Relaxed point defects in Si5Ga2O13 (C2/c)

Each is one defect in a periodic cell, named by the atoms that it adds and removes. Nearby atoms may have rearranged, and its site needn't be the most stable one. Unless it was free, the lattice is the bulk crystal's, which may come from another functional.

One interstitial H atom (Ga16HO104Si40, charge -1), loosely relaxed in r2SCAN+rVV10:
161
Lattice="0.1984 -9.2039 -6.5588 -0.1984 -9.2039 6.5588 -10.6242 -2.301 -6.5314" pbc="T T T"
O -7.017 -10.686 -10.828
O -10.131 -10.168 -10.412
H -8.428 -9.11 -10.316
O -8.866 -12.114 -9.481
Si -7.212 -11.499 -9.218
Ga -9.249 -9.14 -8.928
Ga -9.296 -13.776 -8.718
O -5.604 -10.75 -8.69
O -7.726 -14.653 -8.461
O -7.744 -10.083 -8.389
O -10.562 -15.336 -8.171
Si -6.253 -13.814 -7.983
Si -6.281 -9.216 -7.972
O -4.738 -8.451 -7.719
O -7.157 -12.332 -7.541
O -7.154 -7.708 -7.541
Si -3.141 -9.199 -7.175
O -9.913 -8.377 -7.151
O -9.928 -12.978 -7.101
O -9.923 -3.743 -7.09
O -9.909 -17.597 -7.04
O -1.506 -9.815 -6.916
O -3.971 -10.716 -6.76
Si -10.621 -6.906 -6.564
Si -10.594 -16.122 -6.515
Si 0.186 -9.176 -6.54
O -6.445 -14.563 -6.375
O -6.465 -9.976 -6.352
O -6.465 -5.372 -6.356
O -8.917 -15.468 -6.21
O -8.944 -10.904 -6.192
O -8.942 -6.28 -6.213
Si -7.253 -16.058 -5.989
Si -7.301 -11.491 -5.946
Si -7.299 -6.89 -5.95
O -3.259 -12.972 -5.58
O -3.297 -8.376 -5.579
Ga -9.41 -9.234 -5.477
O -5.646 -16.811 -5.422
Ga -9.395 -13.826 -5.443
O -5.698 -12.241 -5.41
O -5.709 -7.637 -5.413
Ga -9.418 -4.623 -5.436
O -7.733 -17.497 -5.326
Ga -9.326 -18.421 -5.231
O -7.83 -12.943 -5.174
Si -4.169 -11.484 -5.159
O -7.849 -8.341 -5.183
O -7.842 -3.742 -5.176
Si -4.174 -6.874 -5.147
O -10.651 -16.863 -4.875
O 0.09 -10.04 -4.926
O -10.667 -7.688 -4.911
Si -6.347 -18.346 -4.71
Si -6.354 -13.765 -4.677
O -2.716 -10.66 -4.667
Si -6.377 -9.175 -4.696
O -2.692 -6.051 -4.657
Si -6.365 -4.568 -4.692
O -4.812 -14.531 -4.428
Ga -1.153 -11.556 -4.412
O -4.844 -9.949 -4.428
Ga -1.159 -6.988 -4.376
O -4.829 -5.336 -4.429
O -7.242 -15.247 -4.265
O -7.265 -10.671 -4.262
O -7.263 -6.07 -4.265
Si -3.23 -13.796 -3.886
Si -3.285 -9.215 -3.889
Si -3.23 -4.59 -3.899
O -10.05 -14.578 -3.829
O -10.014 -10.018 -3.815
O -10.011 -5.439 -3.815
O -1.584 -13.201 -3.629
O -1.703 -8.641 -3.598
O -4.052 -16.877 -3.475
O -4.057 -12.288 -3.471
O -4.085 -7.679 -3.475
O -4.062 -3.076 -3.477
Si -10.718 -11.486 -3.253
Si -10.71 -6.902 -3.255
Si -0.021 -9.266 -3.248
O -6.592 -17.596 -3.094
O -6.556 -12.993 -3.08
O -6.563 -8.418 -3.1
O -6.57 -3.808 -3.085
O -9.037 -12.103 -2.917
O -9.037 -7.516 -2.914
O -9.071 -16.498 -2.809
Si -7.405 -16.062 -2.657
O -0.6 -15.267 -2.715
Si -7.396 -11.492 -2.661
O -0.657 -10.731 -2.715
Si -7.384 -6.903 -2.672
O -0.597 -6.043 -2.738
O -3.365 -14.626 -2.29
O -3.392 -10.038 -2.287
O -3.358 -5.418 -2.302
O -5.797 -15.34 -2.127
Ga -9.506 -13.76 -2.149
O -5.799 -10.753 -2.132
Ga -9.506 -9.16 -2.116
O -5.783 -6.14 -2.141
Si -4.269 -16.122 -1.871
O -7.914 -14.598 -1.88
Si -4.266 -11.524 -1.862
O -7.933 -10.043 -1.891
Si -4.253 -6.916 -1.872
Si -4.268 -2.312 -1.872
O -10.768 -10.711 -1.615
O 0.005 -8.462 -1.632
O 0.007 -3.772 -1.644
O -2.799 -16.951 -1.383
Si -6.457 -13.799 -1.396
O -2.792 -12.36 -1.377
Si -6.455 -9.218 -1.414
O -2.779 -7.745 -1.376
O -2.79 -3.143 -1.385
O -4.918 -8.451 -1.151
O -4.921 -3.847 -1.156
Ga -1.226 -16.071 -1.091
O -4.924 -13.05 -1.143
Ga -1.223 -11.501 -1.08
Ga -1.178 -6.878 -1.129
Ga -1.227 -2.257 -1.104
O -7.358 -12.305 -0.972
O -7.324 -7.696 -1.029
Si -3.324 -13.81 -0.607
Si -3.326 -9.202 -0.615
Si -3.317 -4.6 -0.625
O -1.68 -5.218 -0.364
O -1.683 -14.41 -0.342
O -1.696 -9.829 -0.343
O -4.162 -15.315 -0.193
O -4.157 -10.717 -0.188
O -4.143 -6.103 -0.199
Si -0.008 -9.201 -0.011
O -6.64 -9.99 0.184
O -9.157 -10.862 0.418
O -0.783 -16.947 0.534
O -0.709 -3.143 0.549
O -0.699 -12.343 0.56
Si -7.496 -11.482 0.628
O -0.704 -7.728 0.556
O -3.463 -12.973 0.987
O -3.444 -8.367 0.984
O -5.892 -12.249 1.147
Si -4.364 -11.472 1.413
Si -4.335 -6.864 1.406
O -0.056 -9.971 1.629
O -2.888 -10.644 1.904
O -2.874 -6.039 1.902
O -5.018 -9.925 2.128
Ga -1.314 -11.512 2.178
Ga -1.306 -6.923 2.176
Si -3.426 -9.186 2.664
O -1.794 -13.175 2.922
O -1.784 -8.576 2.931
Si -0.108 -13.765 3.273
O -0.813 -10.642 3.84
O -3.57 -10.02 4.261

One interstitial H atom (Ga36HO234Si90, charge +1), relaxed in r2SCAN+rVV10:
361
Lattice="-10.6242 -6.9029 -6.5314 11.021 -6.9029 -6.5861 -0.1984 -13.8058 6.5588" pbc="T T T"
O 0.343 -14.588 -11.478
Ga -0.934 -11.533 -10.935
O 1.001 -16.939 -10.4
O 1.006 -12.342 -10.396
O -1.391 -13.195 -10.18
O -3.861 -12.289 -10.022
Si 0.295 -18.411 -9.843
Si 0.278 -13.806 -9.841
O 4.435 -10.711 -9.664
O 1.965 -14.427 -9.495
O -0.41 -19.876 -9.281
O -0.415 -15.277 -9.28
Si 3.568 -13.84 -9.252
O -0.406 -10.675 -9.278
O -3.168 -14.633 -8.843
O 5.296 -13.044 -8.803
O -3.167 -10.03 -8.842
Ga 1.505 -16.096 -8.733
Ga 1.519 -11.478 -8.74
O -5.598 -10.758 -8.674
O 3.09 -16.948 -8.473
O 3.109 -12.363 -8.481
Si -4.065 -11.531 -8.418
Si 6.756 -9.219 -8.44
O 0.242 -22.224 -8.2
O 0.242 -17.625 -8.203
O 0.25 -13.023 -8.203
Si 4.57 -16.131 -7.986
Si 4.526 -11.468 -7.952
Si -6.262 -9.228 -7.955
O -2.591 -16.962 -7.932
O -2.588 -12.358 -7.93
Ga -1.031 -20.674 -7.66
Ga -1.032 -16.073 -7.657
O -4.726 -13.061 -7.695
Ga -1.025 -11.473 -7.656
O 6.087 -10.765 -7.731
O -4.727 -8.46 -7.692
O 3.7 -14.601 -7.578
O 3.647 -10.017 -7.552
Si -3.134 -18.411 -7.161
Si -3.132 -13.81 -7.162
Si 7.698 -11.506 -7.182
Si -3.128 -9.215 -7.173
O 0.896 -24.473 -7.121
O 0.9 -19.873 -7.119
O 0.911 -15.273 -7.121
O 0.91 -10.673 -7.122
O -1.49 -23.618 -6.9
O -1.489 -19.016 -6.902
O -1.483 -14.414 -6.903
O -1.484 -9.814 -6.904
O 9.335 -7.515 -6.929
O 6.867 -13.035 -6.783
O 6.861 -8.422 -6.772
O -3.956 -15.322 -6.743
O -3.955 -10.721 -6.743
Si 0.189 -23.003 -6.562
Si 0.194 -18.406 -6.56
Si 0.2 -13.807 -6.561
Si 0.199 -9.204 -6.559
Si 11.017 -6.903 -6.587
O 4.36 -16.884 -6.384
O 4.369 -12.286 -6.4
O 4.351 -7.686 -6.375
O -6.465 -14.589 -6.348
O -6.465 -9.985 -6.346
O 1.873 -22.385 -6.225
O 1.882 -17.793 -6.222
O 1.892 -13.19 -6.228
O 1.881 -8.592 -6.213
O -0.51 -26.142 -5.996
O -0.514 -21.535 -5.999
Si 3.528 -18.399 -5.961
O -0.507 -16.934 -6
Si 3.533 -13.795 -5.957
O -0.501 -12.337 -6
O -0.512 -7.735 -5.996
Si -7.291 -11.503 -5.932
Si 3.524 -9.19 -5.943
Si -7.301 -6.902 -5.936
O -3.268 -22.181 -5.562
O -3.267 -17.579 -5.561
O 7.56 -15.285 -5.588
O -3.264 -12.979 -5.562
O 7.554 -10.681 -5.596
O -3.252 -8.387 -5.564
O 7.555 -6.076 -5.589
Ga 1.39 -25.342 -5.467
Ga 1.415 -20.73 -5.458
Ga 1.423 -16.137 -5.457
Ga 1.423 -11.536 -5.46
Ga 1.421 -6.933 -5.462
O 5.122 -19.151 -5.424
O -5.697 -16.85 -5.394
O 5.126 -14.547 -5.43
O -5.696 -12.246 -5.396
O 5.123 -9.947 -5.426
Ga -9.4 -9.234 -5.432
O -5.691 -7.643 -5.386
O 2.949 -24.436 -5.203
O 2.985 -19.851 -5.194
O 2.991 -15.249 -5.207
Si 6.661 -13.79 -5.157
O -7.834 -12.95 -5.162
O 2.991 -10.656 -5.195
Si 6.659 -9.179 -5.163
O -7.834 -8.347 -5.16
Si -4.134 -6.929 -5.162
O 2.985 -6.049 -5.188
Si -4.164 -20.684 -5.138
Si -4.162 -16.082 -5.137
Si -4.159 -11.485 -5.139
O 0.142 -23.789 -4.92
O 0.146 -19.186 -4.919
O 0.154 -14.586 -4.923
O 0.151 -9.987 -4.921
O 0.146 -5.384 -4.916
Si 4.459 -20.678 -4.704
Si -6.361 -18.383 -4.675
Si 4.462 -16.083 -4.704
Si -6.359 -13.781 -4.675
O 8.134 -12.955 -4.684
Si 4.465 -11.476 -4.695
Si -6.359 -9.188 -4.679
O 8.132 -8.35 -4.679
Si 4.461 -6.876 -4.7
O -2.692 -24.455 -4.65
O -2.691 -19.853 -4.645
O -2.688 -15.253 -4.648
O -2.683 -10.655 -4.648
O -2.709 -6.044 -4.638
O 5.997 -12.251 -4.451
Ga -1.128 -20.738 -4.377
O -4.827 -19.151 -4.413
O 5.996 -16.851 -4.444
Ga -1.125 -16.137 -4.379
O -4.824 -14.548 -4.414
Ga 9.7 -13.839 -4.407
Ga -1.118 -11.54 -4.379
O -4.819 -9.945 -4.413
Ga 9.694 -9.237 -4.409
O 5.995 -7.648 -4.444
Ga -1.123 -6.931 -4.378
O 3.554 -22.176 -4.285
O 3.562 -17.577 -4.282
O -7.257 -15.277 -4.25
O 3.569 -12.974 -4.286
O 3.564 -8.377 -4.275
O -4.892 -5.363 -4.321
O -7.256 -10.675 -4.25
O -7.277 -6.069 -4.248
Si -3.234 -23.004 -3.885
Si -3.233 -18.402 -3.881
Si 7.592 -16.108 -3.904
Si -3.229 -13.803 -3.88
Si 7.592 -11.504 -3.909
Si -3.22 -9.218 -3.869
Si 7.586 -6.899 -3.909
Si -3.179 -4.571 -3.869
O 0.803 -21.54 -3.84
O 0.803 -16.937 -3.84
O 0.808 -12.337 -3.842
O 0.804 -7.734 -3.841
O 9.237 -15.498 -3.651
O 9.236 -10.896 -3.655
O -1.588 -22.398 -3.619
O -1.587 -17.795 -3.618
O -1.582 -13.196 -3.622
O -1.583 -8.593 -3.622
O -1.571 -3.981 -3.623
O -4.06 -21.492 -3.462
O 6.763 -19.195 -3.49
O -4.057 -16.891 -3.458
O 6.765 -14.592 -3.493
O -4.055 -12.289 -3.462
O 6.764 -9.99 -3.495
O -4.036 -7.696 -3.452
Si 0.094 -23.007 -3.279
Si 0.097 -18.405 -3.279
Si 0.102 -13.807 -3.281
Si 0.105 -9.206 -3.28
Si 0.116 -4.602 -3.278
H -5.326 -5.76 -3.238
O 4.253 -19.924 -3.098
O -6.566 -17.621 -3.067
O 4.256 -15.322 -3.103
O -6.564 -13.017 -3.069
O 4.259 -10.72 -3.097
O -6.566 -8.412 -3.075
O 4.257 -6.118 -3.096
O 1.782 -23.621 -2.937
O 1.781 -19.016 -2.938
O -9.039 -16.715 -2.907
O 1.786 -14.418 -2.942
O -9.04 -12.112 -2.908
O 1.787 -9.816 -2.941
O 1.787 -5.213 -2.938
Si 3.419 -22.993 -2.693
Si -7.393 -20.709 -2.651
O -0.609 -19.875 -2.717
Si 3.428 -18.41 -2.68
Si -7.393 -16.105 -2.655
O -0.604 -15.275 -2.719
Si 3.432 -13.811 -2.678
Si -7.393 -11.506 -2.651
O -0.603 -10.674 -2.72
Si 3.433 -9.21 -2.674
O -0.609 -6.066 -2.722
Si 3.434 -4.605 -2.677
O 7.454 -21.537 -2.31
O -3.37 -19.238 -2.274
O 7.456 -16.936 -2.309
O -3.363 -14.636 -2.278
O 7.456 -12.333 -2.314
O -3.354 -10.037 -2.275
O -3.346 -5.437 -2.282
Ga 1.316 -20.672 -2.181
Ga -9.501 -18.374 -2.152
Ga 1.324 -16.075 -2.18
Ga -9.502 -13.773 -2.151
Ga 1.327 -11.475 -2.181
Ga 1.331 -6.875 -2.184
O 5.017 -22.268 -2.146
O -5.799 -19.962 -2.109
O 5.023 -17.664 -2.145
O -5.797 -15.362 -2.116
O 5.025 -13.062 -2.147
O -5.792 -10.754 -2.118
O 5.026 -8.46 -2.144
O 2.881 -21.557 -1.913
Si -4.266 -20.736 -1.863
O -7.935 -19.258 -1.876
Si 6.558 -18.432 -1.884
O 2.887 -16.959 -1.912
Si -4.263 -16.129 -1.856
O -7.935 -14.655 -1.884
Si 6.559 -13.83 -1.885
O 2.89 -12.36 -1.915
Si -4.259 -11.534 -1.857
Si 6.56 -9.228 -1.885
O 2.891 -7.758 -1.909
O 2.889 -3.154 -1.908
Si -4.184 -6.973 -1.815
O 0.047 -22.226 -1.638
O 0.045 -17.626 -1.637
O 0.054 -13.027 -1.64
O 0.057 -8.424 -1.639
O 0.053 -3.819 -1.64
O -2.793 -21.557 -1.364
Si 4.357 -20.728 -1.421
O 8.033 -19.262 -1.397
Si -6.462 -18.424 -1.403
O -2.792 -16.964 -1.355
Si 4.361 -16.131 -1.422
O 8.032 -14.66 -1.398
Si -6.459 -13.825 -1.4
O -2.786 -12.362 -1.366
Si 4.363 -11.529 -1.421
O -2.744 -7.78 -1.353
Si 4.364 -6.927 -1.421
O -2.791 -3.157 -1.372
O 5.894 -19.967 -1.163
O 5.895 -15.363 -1.165
O 5.897 -10.761 -1.165
Ga -1.225 -20.676 -1.097
Ga 9.594 -18.372 -1.128
O -4.927 -17.666 -1.131
Ga -1.225 -16.077 -1.102
O -4.923 -13.062 -1.136
Ga -1.216 -11.485 -1.102
O -4.907 -8.459 -1.136
Ga -1.187 -6.87 -1.09
Ga -1.224 -2.269 -1.099
O -7.356 -21.532 -0.963
O 3.463 -19.234 -0.998
O -7.361 -16.929 -0.972
O 3.465 -14.634 -0.998
O -7.355 -12.326 -0.974
O 3.466 -10.032 -0.997
O 3.466 -5.428 -0.997
Si 7.49 -20.71 -0.627
O 0.699 -19.876 -0.56
Si -3.335 -18.417 -0.603
Si 7.488 -16.11 -0.629
O 0.705 -15.279 -0.559
Si -3.329 -13.814 -0.599
O 0.713 -10.678 -0.56
Si -3.308 -9.231 -0.584
O 0.71 -6.071 -0.563
O 0.706 -1.468 -0.558
O -1.693 -19.022 -0.332
O -1.683 -14.42 -0.338
O -1.673 -9.83 -0.334
O -1.684 -5.215 -0.343
O -4.169 -19.926 -0.161
O 6.663 -17.624 -0.212
O -4.161 -15.329 -0.176
O 6.665 -13.021 -0.212
O -4.153 -10.726 -0.18
Si -0.002 -18.406 0.001
Si 0.004 -13.808 0.001
Si 0.01 -9.211 0.003
Si 0.005 -4.601 0.001
O -6.668 -19.18 0.223
O 4.154 -16.891 0.184
O -6.669 -14.585 0.207
O 4.157 -12.289 0.183
O 1.682 -17.8 0.343
O 1.687 -13.198 0.342
O 1.689 -8.595 0.342
O 1.687 -3.989 0.343
O -9.138 -20.095 0.371
Si 3.33 -18.403 0.602
O -0.712 -16.939 0.562
Si -7.512 -16.081 0.611
Si 3.333 -13.803 0.601
O -0.702 -12.34 0.56
Si 3.334 -9.2 0.602
O -0.697 -7.741 0.563
O -0.706 -3.133 0.558
O -3.498 -17.608 1.016
O -3.467 -12.984 1.001
O 4.924 -19.151 1.136
Ga 1.23 -16.141 1.097
O 4.926 -14.549 1.136
Ga 1.228 -11.54 1.101
Ga 1.23 -6.937 1.102
O -5.913 -16.851 1.163
Si 6.458 -18.383 1.394
Si -4.37 -16.081 1.426
O 2.789 -15.252 1.372
Si -4.363 -11.485 1.427
O 2.79 -10.651 1.371
O -0.043 -14.589 1.643
O -0.043 -9.989 1.642
O -0.047 -5.386 1.636
Si -6.628 -18.341 1.843
Si 4.263 -16.082 1.857
O -2.891 -15.264 1.915
O -2.887 -10.656 1.912
O 5.797 -16.85 2.116
O -5.03 -14.555 2.144
Ga -1.307 -16.119 2.175
Ga -1.319 -11.536 2.179
O 3.366 -17.58 2.283
O 3.367 -12.977 2.286
O 0.612 -16.937 2.72
Si -3.429 -13.803 2.678
O 0.608 -12.337 2.722
O 0.607 -7.733 2.721
O -1.783 -13.198 2.935
O -4.257 -16.897 3.102
Si -0.097 -13.803 3.284
Si -0.099 -9.203 3.28
O 4.058 -15.32 3.466
O 1.587 -14.414 3.626
O -0.803 -15.274 3.842
O -0.805 -10.673 3.839
Ga 1.127 -16.073 4.379
O -0.151 -13.021 4.923

One interstitial H atom (Ga36HO234Si90, atomic moments summing to 0.7 μB), relaxed in r2SCAN+rVV10:
361
Lattice="-10.6242 -6.9029 -6.5314 11.021 -6.9029 -6.5861 -0.1984 -13.8058 6.5588" pbc="T T T"
O 0.326 -14.601 -11.478
Ga -0.94 -11.553 -10.928
O 1 -16.94 -10.397
O 0.884 -12.366 -10.415
O -1.423 -13.212 -10.171
H 2.642 -11.487 -10.227
O -3.869 -12.288 -10.022
Si 0.297 -18.409 -9.837
Si 0.256 -13.827 -9.831
O 4.453 -10.714 -9.663
O 1.972 -14.411 -9.498
O -0.408 -19.878 -9.277
O -0.425 -15.29 -9.275
O -0.414 -10.664 -9.273
Si 3.628 -13.818 -9.226
O -3.179 -14.638 -8.839
Ga 1.508 -11.477 -8.752
O -3.168 -10.031 -8.843
Ga 1.52 -16.077 -8.74
O 5.222 -13.062 -8.699
O -5.602 -10.76 -8.676
O 3.084 -16.962 -8.468
O 3.08 -12.379 -8.425
Si -4.067 -11.529 -8.417
Si 6.758 -9.225 -8.444
O 0.247 -22.227 -8.198
O 0.247 -17.628 -8.197
O 0.234 -13.03 -8.194
Si 4.561 -16.135 -7.978
Si 4.559 -11.53 -7.973
Si -6.264 -9.227 -7.954
O -2.593 -16.964 -7.928
O -2.594 -12.359 -7.928
Ga -1.026 -20.679 -7.658
Ga -1.031 -16.08 -7.651
O -4.731 -13.062 -7.695
Ga -1.03 -11.472 -7.654
O 6.094 -10.761 -7.724
O -4.728 -8.46 -7.698
O 3.662 -14.641 -7.553
O 3.664 -10.03 -7.557
Si -3.134 -18.414 -7.16
Si -3.137 -13.811 -7.162
Si 7.69 -11.509 -7.188
Si -3.134 -9.208 -7.163
O 0.901 -24.477 -7.115
O 0.903 -19.878 -7.117
O 0.9 -15.278 -7.119
O 0.897 -10.676 -7.122
O -1.487 -23.618 -6.897
O -1.487 -19.021 -6.9
O -1.492 -14.42 -6.901
O -1.49 -9.813 -6.9
O 9.331 -7.513 -6.931
O 6.865 -13.022 -6.769
O 6.859 -8.42 -6.771
O -3.961 -15.325 -6.741
O -3.959 -10.721 -6.743
Si 0.199 -23.008 -6.557
Si 0.198 -18.409 -6.559
Si 0.194 -13.808 -6.558
Si 0.194 -9.204 -6.56
Si 11.012 -6.9 -6.583
O 4.355 -16.893 -6.374
O 4.358 -12.29 -6.367
O 4.352 -7.685 -6.374
O -6.469 -14.59 -6.349
O -6.468 -9.988 -6.349
O 1.885 -22.391 -6.223
O 1.882 -17.799 -6.215
O 1.878 -13.2 -6.21
O 1.88 -8.594 -6.223
O -0.525 -26.142 -6.007
O -0.508 -21.54 -5.998
Si 3.529 -18.404 -5.957
O -0.509 -16.941 -5.997
Si 3.527 -13.803 -5.953
O -0.51 -12.338 -5.997
Si 3.526 -9.2 -5.957
O -0.508 -7.733 -5.996
Si -7.295 -11.501 -5.93
Si -7.292 -6.901 -5.931
O -3.266 -22.183 -5.561
O -3.266 -17.581 -5.562
O 7.556 -15.28 -5.588
O -3.267 -12.979 -5.563
O 7.554 -10.679 -5.589
O -3.263 -8.377 -5.563
O 7.549 -6.076 -5.589
Ga 1.421 -20.739 -5.458
Ga 1.422 -16.14 -5.459
Ga 1.419 -11.537 -5.463
Ga 1.42 -6.936 -5.463
Ga 1.411 -25.334 -5.446
O 5.124 -19.151 -5.423
O -5.698 -16.851 -5.397
O 5.123 -14.551 -5.421
O -5.699 -12.249 -5.397
O 5.121 -9.948 -5.422
Ga -9.405 -9.233 -5.429
O -5.694 -7.651 -5.4
O 3.008 -24.446 -5.256
O 2.987 -19.855 -5.19
O 2.986 -15.256 -5.187
Si 6.659 -13.783 -5.163
O -7.836 -12.952 -5.162
O 2.984 -10.652 -5.191
Si 6.655 -9.183 -5.165
O -7.837 -8.351 -5.163
O 2.983 -6.049 -5.191
Si -4.163 -20.686 -5.137
Si -4.164 -16.084 -5.137
Si -4.163 -11.481 -5.138
Si -4.159 -6.882 -5.139
O 0.159 -23.79 -4.913
O 0.149 -19.188 -4.919
O 0.146 -14.59 -4.919
O 0.148 -9.986 -4.921
O 0.15 -5.383 -4.92
Si 4.463 -20.682 -4.699
Si -6.361 -18.384 -4.677
Si 4.461 -16.084 -4.7
Si -6.361 -13.782 -4.676
O 8.132 -12.954 -4.675
Si 4.459 -11.483 -4.699
Si -6.362 -9.181 -4.675
O 8.123 -8.354 -4.678
Si 4.455 -6.879 -4.702
O -2.69 -24.458 -4.648
O -2.688 -19.855 -4.649
O -2.689 -15.253 -4.65
O -2.689 -10.652 -4.65
O -2.684 -6.049 -4.649
Ga -1.123 -20.734 -4.378
O -4.826 -19.152 -4.418
O 5.996 -16.851 -4.441
Ga -1.126 -16.136 -4.377
O -4.827 -14.549 -4.417
Ga 9.697 -13.836 -4.406
O 5.995 -12.251 -4.439
Ga -1.125 -11.536 -4.379
O -4.826 -9.948 -4.416
Ga 9.685 -9.243 -4.416
O 5.989 -7.647 -4.442
Ga -1.122 -6.935 -4.377
O -4.818 -5.342 -4.421
O 3.564 -22.179 -4.281
O 3.563 -17.581 -4.276
O -7.258 -15.28 -4.25
O 3.562 -12.98 -4.274
O 3.559 -8.377 -4.277
O -7.232 -6.088 -4.253
O -7.259 -10.678 -4.249
Si -3.233 -23.006 -3.882
Si -3.231 -18.403 -3.883
Si 7.591 -16.103 -3.907
Si -3.231 -13.802 -3.883
Si 7.588 -11.504 -3.906
Si -3.231 -9.201 -3.882
Si 7.574 -6.905 -3.907
Si -3.226 -4.597 -3.883
O 0.793 -21.53 -3.841
O 0.804 -16.937 -3.839
O 0.804 -12.337 -3.84
O 0.805 -7.737 -3.841
O -1.588 -22.396 -3.627
O -1.585 -17.796 -3.624
O 9.237 -15.495 -3.648
O -1.585 -13.195 -3.623
O 9.235 -10.898 -3.649
O -1.585 -8.594 -3.622
O -1.582 -3.989 -3.622
O -4.057 -21.493 -3.464
O 6.765 -19.19 -3.49
O -4.057 -16.891 -3.465
O 6.764 -14.592 -3.489
O -4.057 -12.289 -3.464
O 6.761 -9.992 -3.489
O -4.057 -7.686 -3.464
Si 0.087 -22.999 -3.274
Si 0.099 -18.405 -3.279
Si 0.099 -13.806 -3.279
Si 0.099 -9.205 -3.28
Si 0.101 -4.601 -3.28
O 4.257 -19.919 -3.096
O -6.564 -17.624 -3.075
O 4.256 -15.323 -3.095
O -6.566 -13.02 -3.07
O 4.253 -10.722 -3.096
O -6.568 -8.423 -3.066
O 4.252 -6.119 -3.097
O 1.763 -23.56 -2.893
O 1.783 -19.017 -2.937
O -9.039 -16.717 -2.908
O 1.783 -14.417 -2.937
O -9.04 -12.118 -2.907
O 1.782 -9.816 -2.937
O 1.783 -5.213 -2.938
Si 3.431 -22.998 -2.673
Si -7.393 -20.711 -2.652
O -0.61 -19.87 -2.718
Si 3.429 -18.409 -2.678
Si -7.389 -16.11 -2.654
O -0.606 -15.274 -2.718
Si 3.429 -13.811 -2.676
Si -7.394 -11.509 -2.651
O -0.607 -10.674 -2.72
Si 3.427 -9.208 -2.677
O -0.605 -6.07 -2.719
Si 3.428 -4.605 -2.677
O 7.455 -21.533 -2.31
O -3.363 -19.235 -2.284
O 7.458 -16.933 -2.308
O -3.362 -14.631 -2.284
O 7.456 -12.335 -2.308
O -3.365 -10.031 -2.283
O -3.365 -5.429 -2.283
Ga 1.319 -20.675 -2.18
Ga 1.323 -16.076 -2.178
Ga 1.322 -11.476 -2.18
Ga 1.321 -6.873 -2.182
O 5.023 -22.261 -2.144
O -5.796 -19.965 -2.121
Ga -9.501 -18.374 -2.146
O 5.025 -17.662 -2.142
O -5.792 -15.359 -2.121
Ga -9.499 -13.777 -2.149
O 5.023 -13.064 -2.141
O -5.798 -10.762 -2.115
O 5.021 -8.462 -2.143
O 2.89 -21.548 -1.909
Si -4.262 -20.732 -1.859
O -7.935 -19.258 -1.882
Si 6.56 -18.429 -1.884
O 2.887 -16.959 -1.91
Si -4.259 -16.128 -1.86
O -7.933 -14.658 -1.885
Si 6.559 -13.831 -1.884
O 2.886 -12.36 -1.908
Si -4.261 -11.528 -1.858
Si 6.556 -9.23 -1.883
O 2.884 -7.758 -1.91
Si -4.262 -6.926 -1.857
O 2.885 -3.153 -1.911
O 0.032 -22.215 -1.636
O 0.05 -17.623 -1.639
O 0.05 -13.023 -1.639
O 0.049 -8.421 -1.64
O 0.05 -3.818 -1.64
O -2.788 -21.563 -1.373
Si 4.36 -20.724 -1.419
O 8.031 -19.26 -1.396
Si -6.457 -18.429 -1.404
O -2.785 -16.96 -1.373
Si 4.361 -16.13 -1.421
O 8.034 -14.66 -1.395
Si -6.457 -13.826 -1.401
O -2.786 -12.357 -1.37
Si 4.36 -11.53 -1.422
O -2.787 -7.757 -1.369
Si 4.359 -6.927 -1.423
O -2.789 -3.153 -1.368
O 5.895 -19.962 -1.163
O 5.896 -15.363 -1.162
O 5.895 -10.763 -1.163
Ga -1.227 -20.674 -1.098
Ga 9.594 -18.373 -1.125
O -4.922 -17.663 -1.14
Ga -1.223 -16.074 -1.099
O -4.923 -13.06 -1.137
Ga -1.222 -11.472 -1.098
O -4.925 -8.461 -1.136
Ga -1.224 -6.87 -1.098
Ga -1.225 -2.267 -1.098
O -7.36 -21.534 -0.971
O 3.464 -19.229 -0.997
O -7.349 -16.925 -0.986
O 3.463 -14.634 -0.996
O -7.358 -12.333 -0.971
O 3.462 -10.033 -0.997
O 3.462 -5.429 -0.998
Si 7.488 -20.711 -0.628
O 0.705 -19.875 -0.561
Si -3.328 -18.41 -0.604
Si 7.491 -16.11 -0.627
O 0.706 -15.274 -0.559
Si -3.328 -13.807 -0.603
O 0.705 -10.673 -0.559
Si -3.33 -9.208 -0.601
O 0.706 -6.072 -0.56
O 0.704 -1.464 -0.558
O -1.683 -19.016 -0.344
O -1.683 -14.415 -0.342
O -1.684 -9.814 -0.341
O -1.685 -5.213 -0.343
O -4.152 -19.924 -0.185
O 6.665 -17.623 -0.209
O -4.152 -15.32 -0.185
O 6.666 -13.023 -0.21
O -4.156 -10.721 -0.183
Si 0.001 -18.406 0
Si 0.001 -13.805 0.001
Si 0 -9.204 0.001
Si 0 -4.603 -0.001
O -6.655 -19.195 0.203
O 4.156 -16.89 0.184
O -6.662 -14.583 0.205
O 4.157 -12.29 0.184
O 1.685 -17.796 0.341
O 1.685 -13.195 0.344
O 1.684 -8.593 0.344
O 1.683 -3.99 0.344
O -9.143 -20.092 0.386
Si 3.33 -18.402 0.602
O -0.704 -16.937 0.561
Si -7.484 -16.086 0.607
Si 3.331 -13.802 0.602
O -0.705 -12.336 0.563
Si 3.33 -9.201 0.601
O -0.705 -7.735 0.561
O -0.707 -3.136 0.557
O -3.457 -17.577 0.995
O -3.463 -12.976 0.997
O 4.922 -19.15 1.135
Ga 1.225 -16.139 1.099
O 4.926 -14.549 1.136
Ga 1.223 -11.536 1.102
Ga 1.224 -6.934 1.102
O -5.884 -16.842 1.155
Si 6.457 -18.385 1.395
Si -4.353 -16.079 1.421
O 2.788 -15.253 1.37
Si -4.361 -11.48 1.422
O 2.788 -10.651 1.369
O -0.048 -14.587 1.641
O -0.049 -9.986 1.641
O -0.05 -5.385 1.64
Si -6.538 -18.376 1.86
Si 4.262 -16.083 1.857
O -2.883 -15.249 1.911
O -2.887 -10.651 1.912
O 5.797 -16.849 2.115
O -5.022 -14.546 2.142
Ga -1.318 -16.135 2.183
Ga -1.322 -11.533 2.183
O 3.365 -17.58 2.282
O 3.365 -12.978 2.281
O 0.607 -16.937 2.719
Si -3.429 -13.799 2.679
O 0.607 -12.334 2.723
O 0.607 -7.735 2.721
O -1.783 -13.192 2.939
O -4.253 -16.889 3.095
Si -0.098 -13.802 3.282
Si -0.098 -9.203 3.281
O 4.057 -15.322 3.462
O 1.585 -14.415 3.622
O -0.804 -15.272 3.841
O -0.805 -10.67 3.843
Ga 1.123 -16.073 4.38
O -0.148 -13.021 4.921
